Relaxed structures from a DFT study of the gas-phase oxidative addition MoCp2 + SiH2Cl2 → Mo(SiH2Cl)Cp2Cl

They can include metastable forms and fragments. Learned potentials proposed many of the starting structures.

A free molecule (10 C, 2 Cl, 12 H, 1 Mo and 1 Si atoms, singlet), relaxed in ωB97X-D3(BJ):
26
pbc="F F F"
Mo 0.331 -0.032 -0.057
C -0.538 1.904 -1.002
H -1.297 1.977 -1.777
C 0.87 1.929 -1.196
H 1.364 1.888 -2.164
C 1.525 1.911 0.061
H 2.598 1.96 0.231
C 0.487 1.896 1.055
H 0.643 1.956 2.128
C -0.785 1.871 0.401
H -1.768 1.879 0.866
C -0.683 -2.038 0.544
H -1.483 -2.553 0.017
C -0.859 -1.06 1.564
H -1.816 -0.684 1.917
C 0.441 -0.729 2.062
H 0.647 -0.067 2.898
C 1.427 -1.473 1.33
H 2.503 -1.471 1.487
C 0.71 -2.28 0.409
H 1.156 -2.929 -0.341
Cl 1.494 -0.841 -2.068
Si -1.26 -0.674 -1.847
H -1.268 -2.105 -2.233
H -1.196 0.107 -3.104
Cl -3.245 -0.345 -1.181

The reactants' complex (10 C, 2 Cl, 12 H, 1 Mo and 1 Si atoms, triplet), relaxed in ωB97X-D3(BJ):
26
pbc="F F F"
Mo 0.457 0.195 0.591
C 1.656 -1.705 0.816
H 2.61 -1.875 0.318
C 0.375 -2.118 0.335
H 0.181 -2.605 -0.621
C -0.599 -1.77 1.306
H -1.673 -1.94 1.223
C 0.059 -1.137 2.399
H -0.418 -0.778 3.31
C 1.465 -1.095 2.105
H 2.249 -0.737 2.77
C -0.109 2.374 0.909
H -0.627 2.735 1.796
C -0.722 2 -0.324
H -1.792 1.984 -0.528
C 0.299 1.637 -1.24
H 0.145 1.299 -2.264
C 1.561 1.78 -0.588
H 2.536 1.614 -1.043
C 1.314 2.244 0.751
H 2.07 2.521 1.485
Cl -0.468 -1.53 -3.372
Si -2.288 -1.008 -2.611
H -2.217 -1.012 -1.142
H -3.293 -1.947 -3.145
Cl -2.772 0.872 -3.24
